Relaxed point defects in HfCaAu2O4 (P2/m)

Each is one defect in a periodic cell, named by the atoms that it adds and removes. Nearby atoms may have rearranged, and its site needn't be the most stable one. Unless it was free, the lattice is the bulk crystal's, which may come from another functional.

Hf in place of one O atom (Au16Ca8Hf9O31, charge +1, atomic moments summing to 0.6 μB), loosely relaxed in r2SCAN:
64
Lattice="-3.9913 6.704 -6.0625 -3.9913 -6.704 -6.0625 -12.0217 0 0.0281" pbc="T T T"
O -12.31 -0.037 -11.025
Au -17.671 0.214 -9.516
Au -9.99 -2.971 -9.396
Hf -7.916 -1.355 -9.363
Au -8.724 1.498 -9.191
Au -15.028 1.8 -9.172
Au -14.971 -1.696 -9.113
Au -11.969 -0.134 -9.056
Au -5.943 3.333 -8.945
Au -6.06 -3.284 -8.722
O -8.752 -1.41 -7.358
O -15.068 -4.946 -7.156
O -9.07 1.682 -7.182
O -9.061 -5.172 -7.09
O -15.079 -1.76 -7.083
O -11.658 -0.158 -7.082
O -15.14 1.925 -7.1
O -11.897 3.452 -7.106
O -15.1 5.046 -7.093
O -9.17 5.062 -7.119
O -11.863 -3.338 -7.033
O -5.79 0.014 -6.955
O -5.803 3.426 -6.902
O -5.733 -3.418 -6.782
Ca -12.896 1.568 -6.396
Hf -9.921 -3.372 -6.345
Hf -15.96 0.035 -6.304
Hf -9.831 -0.022 -6.173
Hf -10.012 3.337 -6.239
Ca -12.945 -4.984 -5.962
Hf -4.037 3.399 -6.006
Hf -10.024 6.693 -6.042
Hf -15.879 -3.315 -5.945
Ca -7.071 5.05 -5.922
Ca -12.879 -1.674 -5.799
Ca -6.857 -1.62 -5.767
Ca -6.925 1.678 -5.837
Ca -12.998 5.031 -5.832
Ca -6.991 -5.044 -5.744
O -4.601 -5.159 -5.174
O -10.716 -4.917 -5.157
O -10.597 -1.728 -5.166
O -14.157 0.119 -5.192
O -10.827 1.646 -5.207
O -4.692 5.495 -5.165
O -8.306 -3.311 -5.114
O -4.575 -1.594 -5.056
O -4.585 1.603 -5.094
O -10.798 4.964 -5.086
O -8.421 3.321 -5.045
O -14.178 -3.365 -4.877
O -8.25 0.036 -4.923
O -14.737 3.947 -4.478
Au -14.025 0.12 -3.176
Au -10.991 1.674 -3.155
Au -8.118 -3.271 -3.082
Au -10.805 -1.702 -3.095
Au -4.852 -1.655 -3.056
Au -4.703 1.347 -3.048
Au -8.549 3.284 -2.955
Au -8.076 0.013 -2.904
O -2.009 0.07 -1.157
O -7.889 -0.031 -0.879
Hf -12.18 0.093 -0.546

Hf in place of one O atom (Au16Ca8Hf9O31, charge -1, atomic moments summing to 0.8 μB), loosely relaxed in r2SCAN:
64
Lattice="-3.9913 6.704 -6.0625 -3.9913 -6.704 -6.0625 -12.0217 0 0.0281" pbc="T T T"
O -12.317 0.15 -11.193
O -18.131 0.15 -11.078
Au -15.033 -1.622 -9.152
Au -9.034 1.711 -9.159
Au -12.061 0.313 -9.137
Au -15.857 1.86 -9.121
Au -12.11 3.208 -9.134
Au -17.906 -3.234 -9.041
Au -17.936 -0.068 -9.033
Au -10.668 -1.927 -8.917
Au -8.561 -3.42 -8.518
O -15.171 -1.644 -7.131
O -11.77 0.16 -7.101
O -9.256 1.677 -7.149
O -11.786 3.324 -7.121
O -15.162 5.02 -7.086
O -15.007 -5.02 -7.006
O -5.694 -3.263 -7.042
O -5.748 -0.12 -7.031
O -5.774 3.475 -7.034
O -8.961 4.876 -6.975
O -12.042 -3.586 -6.891
O -15.141 1.705 -6.945
O -9.001 -1.43 -6.798
Ca -13.015 -1.609 -6.266
Ca -7.011 1.681 -6.344
Ca -6.943 -4.994 -6.175
Hf -10.038 -3.142 -6.173
Hf -15.933 -3.33 -6.1
Hf -9.945 3.326 -6.054
Ca -13.034 5.026 -6.149
Hf -9.943 0.079 -5.958
Hf -3.976 0.104 -6.015
Ca -13.022 1.717 -6.004
Hf -3.975 6.638 -6.026
Hf -4.03 3.342 -5.945
Ca -6.976 -1.611 -5.77
Ca -6.974 5.013 -5.756
Hf -12.756 -4.984 -5.601
O -10.569 -4.983 -5.391
O -4.773 -5.001 -5.1
O -14.116 -3.409 -5.053
O -8.317 -3.434 -5.118
O -10.939 -1.635 -5.095
O -4.889 1.664 -5.076
O -10.835 5.027 -5.122
O -4.587 -1.732 -5.004
O -14.193 -0.037 -5.01
O -10.895 1.772 -4.958
O -8.266 3.174 -5.023
O -14.206 3.424 -4.977
O -4.656 5.073 -5.026
O -8.285 0.358 -4.894
Ca -8.016 2.053 -3.084
Au -2.043 -3.23 -3.005
Au -11.068 -1.717 -3.05
Au -13.982 -0.022 -2.989
Au -11.06 1.73 -2.953
Au -4.578 -1.884 -2.949
Au -7.193 -0.952 -2.896
Au -5.223 0.828 -2.565
O -1.724 -0.007 -0.994
O -8.061 0.235 -0.702
Hf -6.059 -0.08 -0.121

Hf in place of one O atom (Au16Ca8Hf9O31, charge -3, atomic moments summing to 0.7 μB), loosely relaxed in r2SCAN:
64
Lattice="-3.9913 6.704 -6.0625 -3.9913 -6.704 -6.0625 -12.0217 0 0.0281" pbc="T T T"
Hf -13.967 -0.013 -12.021
O -12.232 0.022 -10.974
Hf -7.115 -2.135 -9.909
Au -17.874 0.378 -9.749
Au -16.394 -1.829 -9.318
Au -8.517 0.388 -9.222
Au -14.956 1.67 -9.151
Au -9.923 -1.863 -8.996
Au -12.042 0.098 -8.955
Au -12.085 3.23 -8.999
O -14.963 1.584 -7.16
O -9.172 1.706 -7.153
O -5.925 3.515 -7.234
O -15.091 5.327 -7.209
O -11.813 -3.31 -7.077
O -15.188 -1.568 -7.104
O -15.05 -5.114 -7.011
O -9.206 -5.145 -7.002
O -11.784 3.239 -7.02
O -9.023 5.059 -7.028
O -5.834 -0.091 -6.913
O -11.833 0.15 -6.935
O -8.958 -1.61 -6.764
O -5.949 -3.143 -6.697
Hf -16.019 3.31 -6.605
Ca -12.878 5.022 -6.309
Hf -9.915 -3.317 -6.201
Hf -16.068 -3.227 -6.194
Hf -9.92 0.066 -6.164
Ca -6.96 1.689 -6.213
Hf -4.13 -6.578 -6.074
Ca -12.94 -4.934 -6.069
Ca -13.06 -1.59 -6.1
Hf -16.054 0.041 -6.108
Hf -9.943 3.347 -6.109
Ca -7.012 -4.958 -5.926
Ca -12.992 1.741 -5.682
Ca -6.945 5.002 -5.742
Ca -6.977 -1.583 -5.564
O -4.743 1.895 -5.429
O -14.39 3.581 -5.357
O -4.52 4.884 -5.309
O -4.789 -4.903 -5.199
O -10.84 -4.967 -5.077
O -14.246 -3.31 -5.139
O -10.892 -1.683 -5.13
O -10.746 4.981 -5.149
O -10.717 1.714 -5.008
O -8.226 3.276 -5.03
O -8.366 -3.418 -4.909
O -4.643 -1.612 -4.948
O -14.285 0.006 -4.94
O -8.278 0.217 -4.945
Au -14.06 -3.324 -3.151
Au -10.977 -1.522 -3.14
Au -4.799 -1.631 -2.957
Au -2.134 -0.113 -2.951
Au -8.022 0.157 -2.964
Au -10.78 1.636 -2.979
Au -8.122 3.259 -3.014
Au -13.456 2.527 -2.76
Au -4.264 2.583 -2.665
O -7.757 0.075 -0.969
O -1.885 -0.053 -0.889

Hf in place of one O atom (Au16Ca8Hf9O31, charge -5, atomic moments summing to 0.6 μB), loosely relaxed in r2SCAN:
64
Lattice="-3.9913 6.704 -6.0625 -3.9913 -6.704 -6.0625 -12.0217 0 0.0281" pbc="T T T"
Hf -13.971 -0.007 -12.004
O -12.22 0.034 -10.988
Hf -7.093 -2.12 -9.879
Au -17.773 0.45 -9.791
Au -16.461 -1.816 -9.269
Au -8.37 0.355 -9.192
Au -14.967 1.689 -9.159
Au -9.923 -1.881 -9.008
Au -12.043 0.092 -8.961
Au -12.11 3.219 -9.019
O -14.963 1.585 -7.157
O -9.169 1.7 -7.165
O -5.928 3.521 -7.224
O -15.07 5.323 -7.21
O -11.829 -3.296 -7.052
O -15.2 -1.548 -7.129
O -9.224 -5.177 -7.032
O -15.032 -5.136 -6.985
O -11.804 3.247 -7.029
O -9.021 5.062 -7.029
O -11.839 0.157 -6.934
O -5.854 -0.096 -6.844
O -5.978 -3.091 -6.676
O -8.925 -1.58 -6.729
Hf -16.012 3.321 -6.604
Hf -9.902 -3.312 -6.266
Hf -16.097 -3.237 -6.243
Hf -9.922 0.069 -6.161
Ca -6.962 1.696 -6.222
Ca -12.876 5.029 -6.248
Ca -12.942 -4.907 -6.051
Ca -13.072 -1.588 -6.114
Hf -16.056 0.038 -6.103
Hf -9.949 3.349 -6.126
Hf -4.121 -6.58 -6.041
Ca -7.011 -4.962 -6.033
Ca -13.002 1.736 -5.662
Ca -6.934 4.987 -5.697
Ca -6.982 -1.579 -5.484
O -4.741 1.901 -5.427
O -14.39 3.576 -5.361
O -4.499 4.88 -5.31
O -4.831 -4.896 -5.245
O -14.288 -3.266 -5.165
O -10.731 4.97 -5.153
O -10.803 -4.942 -5.093
O -10.888 -1.682 -5.143
O -4.634 -1.616 -4.952
O -14.285 -0.018 -4.958
O -10.723 1.717 -5.022
O -8.251 3.264 -5.037
O -8.37 -3.45 -4.94
O -8.286 0.246 -4.928
Au -14.086 -3.29 -3.16
Au -10.961 -1.532 -3.145
Au -4.793 -1.636 -2.961
Au -2.096 -0.209 -2.952
Au -10.782 1.624 -2.971
Au -8.178 3.26 -3
Au -8.034 0.173 -2.944
Au -13.475 2.45 -2.795
Au -4.271 2.595 -2.671
O -1.869 -0.112 -0.867
O -7.768 0.075 -0.947

Hf in place of one Ca atom (Au16Ca7Hf9O32, charge +2), loosely relaxed in r2SCAN:
64
Lattice="-3.9913 6.704 -6.0625 -3.9913 -6.704 -6.0625 -12.0217 0 0.0281" pbc="T T T"
O -12.297 0.042 -11.11
O -18.048 0.169 -11.141
Au -15.004 -1.679 -9.074
Au -8.996 -1.679 -9.088
Au -17.922 0.048 -9.07
Au -12.03 0.016 -9.088
Au -15.122 1.674 -9.077
Au -8.933 1.676 -9.095
Au -17.921 3.308 -9.072
Au -12.029 3.34 -9.089
O -9.27 -5.027 -7.056
O -5.683 -3.388 -7.07
O -9.237 -1.721 -7.078
O -11.769 -0.002 -7.076
O -5.763 -0.027 -7.067
O -9.184 1.676 -7.079
O -11.772 3.359 -7.076
O -5.764 3.384 -7.068
O -9.236 5.075 -7.078
O -14.939 -5.028 -7.026
O -11.956 -3.511 -7.017
O -15.171 -1.688 -7.039
O -15.198 1.676 -7.046
O -15.169 5.043 -7.038
Hf -13.013 -5.025 -6.061
Ca -6.998 -5.026 -6.066
Hf -10.027 -3.333 -6.054
Ca -6.998 -1.7 -6.064
Hf -10.009 0.01 -6.058
Hf -3.987 0.011 -6.057
Ca -6.997 1.678 -6.056
Hf -10.007 3.347 -6.064
Ca -6.998 5.055 -6.061
Hf -10.025 6.689 -6.052
Hf -15.992 -3.33 -6.026
Ca -13.008 -1.638 -6.047
Ca -13.008 1.677 -6.04
Hf -16.008 3.345 -6.034
Ca -13.008 4.99 -6.039
Hf -15.994 6.686 -6.025
O -11.084 -5.028 -5.066
O -4.73 -5.026 -5.06
O -14.057 -3.515 -5.078
O -8.231 -0.03 -5.051
O -8.232 3.385 -5.053
O -8.307 -3.389 -5.049
O -10.848 -1.686 -5.047
O -4.762 -1.716 -5.038
O -14.248 -0.005 -5.012
O -10.817 1.679 -5.045
O -4.81 1.679 -5.038
O -14.251 3.358 -5.011
O -10.847 5.041 -5.047
O -4.763 5.072 -5.037
Au -11.011 -1.677 -3.011
Au -5.002 -1.674 -3.026
Au -13.982 0.013 -3.001
Au -8.092 0.048 -3.021
Au -10.894 1.678 -3.015
Au -5.061 1.677 -3.022
Au -13.987 3.339 -3
Au -8.092 3.309 -3.023
O -1.693 0.039 -1.008
O -7.966 0.162 -0.951

Hf in place of one Au atom (Au15Ca8Hf9O32, charge +3), loosely relaxed in r2SCAN:
64
Lattice="-3.9913 6.704 -6.0625 -3.9913 -6.704 -6.0625 -12.0217 0 0.0281" pbc="T T T"
O -12.264 -0.02 -11.097
O -18.192 0.085 -10.813
Au -11.996 -3.265 -9.082
Au -14.975 -1.685 -9.078
Au -9.031 -1.695 -9.088
Au -11.995 -0.009 -9.088
Hf -17.999 0.876 -9.064
Au -15.206 1.591 -9.138
Au -11.997 3.338 -9.079
Au -8.775 1.601 -9.019
O -5.807 0.084 -7.338
O -15.221 -5.074 -7.055
O -5.751 -3.438 -7.083
O -11.736 -3.303 -7.082
O -15.208 -1.682 -7.064
O -9.212 -1.706 -7.075
O -11.726 -0.013 -7.078
O -15.264 1.635 -7.125
O -5.781 3.308 -7.097
O -11.779 3.355 -7.061
O -9.189 5.013 -7.114
O -9.202 -5.033 -7.048
O -9.074 1.643 -7.036
O -15.145 5.041 -6.987
Ca -12.986 -5.02 -6.361
Ca -7.023 -1.714 -6.177
Hf -16.017 -3.364 -6.079
Ca -12.986 -1.672 -6.069
Ca -12.985 1.653 -6.109
Hf -10 3.346 -6.074
Ca -7.02 5.027 -6.062
Hf -4.008 6.681 -6.07
Ca -7.019 -5.048 -5.988
Hf -10.005 -3.357 -6.015
Hf -9.993 -0.034 -6.014
Hf -3.977 -0.025 -6.031
Hf -3.986 3.342 -6.04
Ca -12.984 4.994 -5.93
Ca -7.019 1.681 -5.736
O -10.927 -5.064 -5.061
O -4.862 -1.675 -5.113
O -10.802 1.667 -5.052
O -4.739 -5.052 -4.971
O -14.219 -3.38 -5.029
O -8.225 -3.348 -5.033
O -10.822 -1.684 -4.99
O -8.201 -0.099 -5.039
O -14.273 -0.012 -5.028
O -4.783 1.643 -5.044
O -14.256 3.269 -5.029
O -8.261 3.405 -5.021
O -10.795 5.003 -5.028
O -4.807 5.008 -5.041
Au -5.061 -1.668 -3.079
Au -14.013 -3.179 -3.019
Au -10.959 -1.658 -2.961
Au -8.007 -0.127 -3.021
Au -14.012 -0.014 -3.001
Au -11.028 1.651 -3.031
Au -4.983 1.661 -3.005
Au -14.018 3.229 -3.011
O -7.812 -0.095 -1.002
O -1.734 -0.007 -1.001
Hf -6.016 -0.033 -0.034

Hf in place of one Au atom (Au15Ca8Hf9O32, charge +2, atomic moments summing to 0.8 μB), loosely relaxed in r2SCAN:
64
Lattice="-3.9913 6.704 -6.0625 -3.9913 -6.704 -6.0625 -12.0217 0 0.0281" pbc="T T T"
O -12.245 -0.017 -11.1
O -18.209 0.043 -10.89
Au -11.996 -3.272 -9.083
Au -14.995 -1.664 -9.079
Au -9.004 -1.671 -9.085
Au -11.995 -0.014 -9.086
Hf -18.005 0.706 -9.064
Au -15.231 1.564 -9.135
Au -8.756 1.562 -9.027
O -5.786 0.043 -7.267
O -15.211 -5.068 -7.057
O -9.178 -5.027 -7.059
O -5.755 -3.402 -7.085
O -11.741 -3.303 -7.08
O -15.198 -1.687 -7.058
O -9.199 -1.686 -7.071
O -11.748 -0.013 -7.071
O -15.227 1.658 -7.077
O -5.781 3.31 -7.083
O -11.784 3.361 -7.062
O -9.189 5.018 -7.103
O -9.126 1.66 -7.014
O -15.164 5.034 -7.009
Ca -12.982 -5.02 -6.314
Hf -16.021 -3.37 -6.06
Ca -7.015 -1.701 -6.134
Ca -12.996 1.664 -6.103
Hf -10.007 3.349 -6.074
Ca -7.017 5.027 -6.068
Hf -4.014 6.683 -6.07
Ca -7.007 -5.04 -5.998
Hf -9.999 -3.355 -6.022
Ca -12.987 -1.674 -6.049
Hf -15.99 -0.021 -6.019
Hf -10.001 -0.014 -6.029
Hf -3.982 3.335 -6.05
Ca -12.99 5.006 -5.971
Ca -7.022 1.684 -5.787
O -10.879 -5.046 -5.086
O -4.841 -1.674 -5.092
O -4.777 -5.039 -5.024
O -14.22 -3.388 -5.028
O -8.221 -3.343 -5.038
O -10.818 -1.682 -5
O -8.216 -0.076 -5.036
O -14.263 -0.012 -5.026
O -4.792 1.642 -5.043
O -10.826 1.676 -5.041
O -14.25 3.304 -5.021
O -8.26 3.404 -5.023
O -10.807 5.022 -5.031
O -4.81 5.013 -5.045
Au -5.047 -1.678 -3.064
Au -14.013 -3.303 -3.011
Au -8.008 -3.349 -3.018
Au -10.972 -1.672 -2.976
Au -8.006 -0.103 -3.021
Au -14.015 -0.019 -3.005
Au -11.038 1.661 -3.026
Au -4.977 1.664 -3.012
Au -1.997 3.288 -3.036
O -7.796 -0.074 -1.006
O -1.746 -0.01 -1.012
Hf -6.01 -0.014 -0.014

Au in place of one O atom (Au17Ca8Hf8O31, charge +1), loosely relaxed in r2SCAN:
64
Lattice="-3.9913 6.704 -6.0625 -3.9913 -6.704 -6.0625 -12.0217 0 0.0281" pbc="T T T"
O -12.139 -0.052 -11.122
O -18.303 -0.034 -11.081
Au -13.815 1.658 -10.033
Au -16.23 1.724 -9.394
Au -14.925 -1.673 -9.088
Au -8.908 -1.659 -9.119
Au -11.863 -0.12 -9.085
Au -6.139 -0.113 -9.079
Au -8.987 1.676 -9.12
Au -11.962 -3.408 -9.008
O -15.213 -5.028 -7.081
O -5.797 -3.315 -7.089
O -15.158 -1.663 -7.08
O -9.084 -1.595 -7.09
O -11.718 -0.049 -7.066
O -5.758 0.001 -7.085
O -9.146 1.672 -7.078
O -11.719 3.398 -7.07
O -5.764 3.353 -7.08
O -9.081 4.944 -7.092
O -15.16 5.012 -7.078
O -9.211 -5.03 -7.006
O -11.732 -3.405 -6.959
O -15.178 1.676 -7.04
Hf -9.892 -3.214 -6.179
Ca -13.1 -5.027 -6.063
Ca -6.959 -5.028 -6.087
Hf -16.032 -3.327 -6.094
Hf -15.955 0.05 -6.089
Ca -13.005 1.676 -6.138
Hf -15.955 3.301 -6.086
Ca -12.974 -1.689 -5.961
Ca -6.925 -1.618 -5.98
Hf -9.966 0.04 -6.014
Ca -6.966 1.674 -6.041
Hf -9.965 3.306 -6.02
Ca -12.974 5.039 -5.965
Ca -6.924 4.971 -5.973
O -4.812 -5.028 -5.084
O -8.149 -3.298 -5.063
O -4.77 -1.656 -5.069
O -10.729 5.008 -5.051
O -4.767 5.011 -5.066
O -14.321 -3.314 -5.012
O -10.731 -1.663 -5.048
O -14.21 0.009 -5.038
O -8.22 0.034 -4.968
O -10.832 1.676 -5.049
O -4.812 1.676 -5.022
O -14.21 3.342 -5.038
O -8.222 3.314 -4.97
Au -4.918 -1.698 -3.059
Au -7.879 -3.233 -3.026
Au -2.179 -3.22 -3.008
Au -10.935 -1.696 -3.023
Au -14.021 -0.009 -3.02
Au -11.022 1.676 -3.029
Au -5.038 1.677 -2.998
Au -14.018 3.36 -3.02
Au -7.969 0.05 -2.943
O -1.804 -0.038 -1.026
O -7.74 0.053 -0.894
Hf -5.901 -0.144 -0.117
Hf -12.038 -0.025 -0.029

Au in place of one O atom (Au17Ca8Hf8O31, charge +3), loosely relaxed in r2SCAN:
64
Lattice="-3.9913 6.704 -6.0625 -3.9913 -6.704 -6.0625 -12.0217 0 0.0281" pbc="T T T"
O -12.26 -0.058 -11.122
Au -6.944 -0.682 -9.534
Au -9.32 -1.848 -9.161
Au -15.05 -1.707 -9.151
Au -12.005 -0.003 -9.108
Au -8.899 1.578 -9.099
Au -14.823 1.656 -9.072
Au -12.013 3.27 -9.084
Au -17.529 1.203 -8.616
O -5.703 3.392 -7.225
O -9.196 -5.057 -7.082
O -11.761 -3.399 -7.092
O -5.777 -3.42 -7.13
O -15.249 -1.675 -7.135
O -9.224 -1.732 -7.114
O -11.737 0.035 -7.096
O -9.11 1.621 -7.071
O -11.762 3.231 -7.081
O -9.238 4.985 -7.121
O -15.14 -5.19 -6.98
O -5.792 -0.045 -6.956
O -15.119 1.638 -7.047
O -15.171 5.115 -6.995
Ca -12.996 -1.665 -6.246
Ca -12.94 4.918 -6.242
Ca -12.952 -4.986 -6.056
Hf -16.015 -3.376 -6.139
Hf -9.993 -0.039 -6.059
Hf -15.99 3.318 -6.081
Hf -9.994 3.287 -6.078
Ca -7.098 4.966 -6.143
Ca -7.067 -5.031 -5.983
Hf -10.01 -3.369 -6.036
Ca -7.001 -1.727 -6.036
Hf -15.996 -0.055 -6.016
Ca -12.967 1.628 -5.942
Ca -6.998 1.631 -5.852
O -4.806 -5.067 -5.073
O -14.228 -3.291 -5.142
O -4.768 -1.773 -5.073
O -4.742 1.709 -5.058
O -14.227 3.397 -5.065
O -4.969 4.95 -5.127
O -10.85 4.97 -5.095
O -10.807 -5.06 -5.034
O -8.258 -3.362 -5.027
O -10.854 -1.699 -5.034
O -14.215 -0.089 -5.039
O -8.248 -0.078 -5.01
O -10.77 1.638 -4.998
O -8.245 3.348 -5.04
Au -13.999 -3.046 -3.161
Au -5.01 -1.75 -3.064
Au -2.03 -0.084 -3.081
Au -14.015 3.36 -3.052
Au -10.993 -1.63 -2.996
Au -8.059 -0.039 -2.995
Au -10.912 1.571 -2.963
Au -4.972 1.668 -3.033
Au -7.97 3.344 -3.04
O -1.899 -0.002 -1.06
O -7.849 0.009 -0.971
Hf -0.23 -0.038 -0.115
Hf -6.024 -0.037 -0.022

Au in place of one O atom (Au17Ca8Hf8O31, charge -1), loosely relaxed in r2SCAN:
64
Lattice="-3.9913 6.704 -6.0625 -3.9913 -6.704 -6.0625 -12.0217 0 0.0281" pbc="T T T"
Hf -8.204 -0.024 -12.046
Hf -14.14 -0.019 -11.787
O -12.248 -0.023 -11.049
Au -16.512 -0.014 -9.822
Au -7.036 -0.032 -9.604
Au -9.172 -1.788 -9.115
Au -9.166 1.736 -9.115
Au -14.798 -2.006 -9.037
Au -12.031 -0.019 -9.013
Au -14.796 1.971 -9.034
O -5.772 -3.355 -7.158
O -5.772 3.309 -7.158
O -9.272 -5.14 -7.062
O -11.833 -3.318 -7.119
O -9.195 -1.588 -7.082
O -9.192 1.545 -7.081
O -11.831 3.277 -7.121
O -9.274 5.093 -7.064
O -15.159 -1.705 -7.044
O -11.773 -0.021 -6.99
O -5.759 -0.021 -6.999
O -15.159 1.662 -7.044
O -15.2 -5.213 -6.947
O -15.2 5.168 -6.946
Hf -9.976 -3.338 -6.263
Hf -9.977 3.294 -6.258
Ca -12.973 -4.997 -6.097
Ca -7.112 -5.021 -6.123
Hf -16.041 -3.373 -6.087
Ca -6.98 -1.664 -6.09
Hf -4.034 -0.022 -6.106
Ca -6.978 1.62 -6.084
Hf -16.041 3.329 -6.087
Ca -12.972 4.957 -6.092
Ca -7.115 4.976 -6.128
Ca -13.015 -1.689 -5.963
Ca -13.016 1.648 -5.964
Hf -10.025 -0.021 -5.906
O -5.009 -4.913 -5.108
O -14.265 -3.414 -5.081
O -8.255 -3.325 -5.134
O -8.255 3.282 -5.131
O -14.265 3.373 -5.081
O -5.015 4.867 -5.108
O -10.718 -4.787 -5.026
O -10.813 -1.735 -4.999
O -4.782 -1.746 -5.047
O -14.26 -0.02 -4.989
O -8.212 -0.022 -4.975
O -10.816 1.692 -4.997
O -4.783 1.704 -5.046
O -10.722 4.749 -5.029
Au -14.025 -3.419 -3.069
Au -8.024 -3.399 -3.102
Au -14.029 3.382 -3.068
Au -8.029 3.357 -3.099
Au -5.037 -1.669 -3.019
Au -7.989 -0.02 -2.951
Au -2.052 -0.023 -3.012
Au -5.034 1.62 -3.018
Au -10.979 -1.639 -2.949
Au -10.975 1.595 -2.948
O -1.888 -0.022 -0.971
O -7.758 -0.021 -0.928

Au in place of one O atom (Au17Ca8Hf8O31, charge -3), loosely relaxed in r2SCAN:
64
Lattice="-3.9913 6.704 -6.0625 -3.9913 -6.704 -6.0625 -12.0217 0 0.0281" pbc="T T T"
Hf -8.211 -0.075 -11.874
Hf -14.089 -0.028 -11.857
O -12.194 -0.054 -11.118
Au -16.609 -0.007 -9.79
Au -7.116 -0.155 -9.388
Au -9.143 1.784 -9.157
Au -6.122 -3.272 -9.126
Au -9.211 -1.929 -9.096
Au -14.668 -1.797 -9.08
Au -12.016 -0.044 -9.073
Au -14.767 1.897 -9.02
O -5.784 3.249 -7.23
O -9.263 -5.122 -7.081
O -11.808 -3.317 -7.104
O -5.881 -3.323 -7.095
O -15.12 -1.63 -7.064
O -9.178 -1.615 -7.062
O -9.123 1.576 -7.128
O -11.859 3.326 -7.103
O -9.252 5.072 -7.137
O -11.783 -0.013 -7.046
O -15.129 1.61 -7.032
O -5.755 -0.041 -6.944
O -15.259 5.109 -6.946
O -15.012 -5.492 -6.535
Hf -15.963 -3.546 -6.342
Ca -7.097 -5.024 -6.162
Hf -9.969 -3.327 -6.237
Hf -9.992 3.26 -6.238
Ca -7.1 4.943 -6.24
Ca -6.963 1.611 -6.065
Hf -16.04 3.289 -6.146
Ca -13.015 5.004 -6.106
Ca -12.927 -4.985 -6.018
Ca -13.022 -1.662 -6.009
Ca -6.947 -1.679 -5.975
Hf -4.021 -0.1 -6.04
Hf -10.026 0.014 -5.962
Ca -12.995 1.678 -5.886
O -14.278 -3.346 -5.155
O -5.042 -4.912 -5.14
O -8.262 -3.356 -5.1
O -4.729 -1.823 -5.103
O -10.781 1.678 -5.139
O -4.777 1.687 -5.057
O -8.245 3.301 -5.145
O -14.303 3.401 -5.089
O -5.073 4.722 -5.101
O -10.689 4.826 -5.097
O -10.672 -4.833 -5.017
O -10.821 -1.692 -4.997
O -14.221 -0.007 -4.955
O -8.237 -0.006 -4.976
Au -14.048 -3.422 -3.148
Au -8.042 -3.398 -3.075
Au -4.982 -1.716 -3.089
Au -8.02 3.355 -3.101
Au -13.966 0.028 -2.951
Au -7.988 0.008 -2.962
Au -5.024 1.622 -3.038
Au -11.034 -1.623 -2.944
Au -11.488 2.28 -2.862
O -7.746 -0.002 -0.944
O -1.832 -0.037 -0.936

Au in place of one O atom (Au17Ca8Hf8O31, charge +2, atomic moments summing to 0.8 μB), loosely relaxed in r2SCAN:
64
Lattice="-3.9913 6.704 -6.0625 -3.9913 -6.704 -6.0625 -12.0217 0 0.0281" pbc="T T T"
O -12.238 -0.069 -11.112
Au -7.08 -0.584 -9.583
Au -16.888 0.612 -9.367
Au -9.354 -1.833 -9.161
Au -17.97 3.237 -9.162
Au -15.06 -1.673 -9.109
Au -12.01 -0.026 -9.081
Au -9.026 1.662 -9.083
Au -12.037 3.353 -9.06
Au -14.638 1.838 -9.049
O -5.729 3.278 -7.189
O -9.182 -5.04 -7.085
O -5.763 -3.416 -7.101
O -11.751 -3.335 -7.104
O -15.21 -1.714 -7.094
O -9.226 -1.673 -7.117
O -11.774 0.014 -7.055
O -15.109 1.672 -7.061
O -9.197 1.654 -7.062
O -9.27 5.001 -7.11
O -15.174 -5.205 -6.965
O -5.763 -0.018 -7.007
O -11.821 3.312 -7.038
O -15.187 5.12 -6.963
Ca -12.947 -4.985 -6.155
Ca -7.099 4.948 -6.222
Hf -4.007 -3.382 -6.088
Hf -9.985 -3.331 -6.067
Ca -13.008 -1.674 -6.073
Ca -6.98 -1.681 -6.09
Hf -4.023 -0.031 -6.108
Hf -16.021 3.307 -6.068
Hf -10.027 3.313 -6.059
Ca -12.986 4.99 -6.054
Ca -7.062 -5.018 -5.987
Hf -10.014 -0.011 -6.025
Ca -6.985 1.631 -6.033
Ca -13.004 1.645 -5.923
O -4.866 -5.036 -5.053
O -14.223 -3.4 -5.099
O -4.778 -1.757 -5.058
O -4.763 1.691 -5.059
O -8.252 3.338 -5.062
O -5.036 4.909 -5.127
O -10.733 -4.991 -5.035
O -8.244 -3.313 -5.024
O -10.831 -1.693 -5
O -14.26 -0.06 -5.02
O -8.245 -0.038 -5.025
O -10.804 1.667 -4.973
O -14.267 3.372 -5.031
O -10.834 5.011 -5.046
Au -5.035 -1.738 -3.056
Au -2.044 -0.053 -3.061
Au -8.002 3.359 -3.056
Au -10.991 -1.63 -2.959
Au -8.029 -0.022 -3.007
Au -4.965 1.663 -3.038
Au -2.011 3.328 -3.044
Au -10.957 1.594 -2.941
O -7.814 -0.014 -0.976
O -1.888 0.001 -1.031
Hf -6.008 -0.009 -0.002
Hf -0.228 -0.035 -0.046
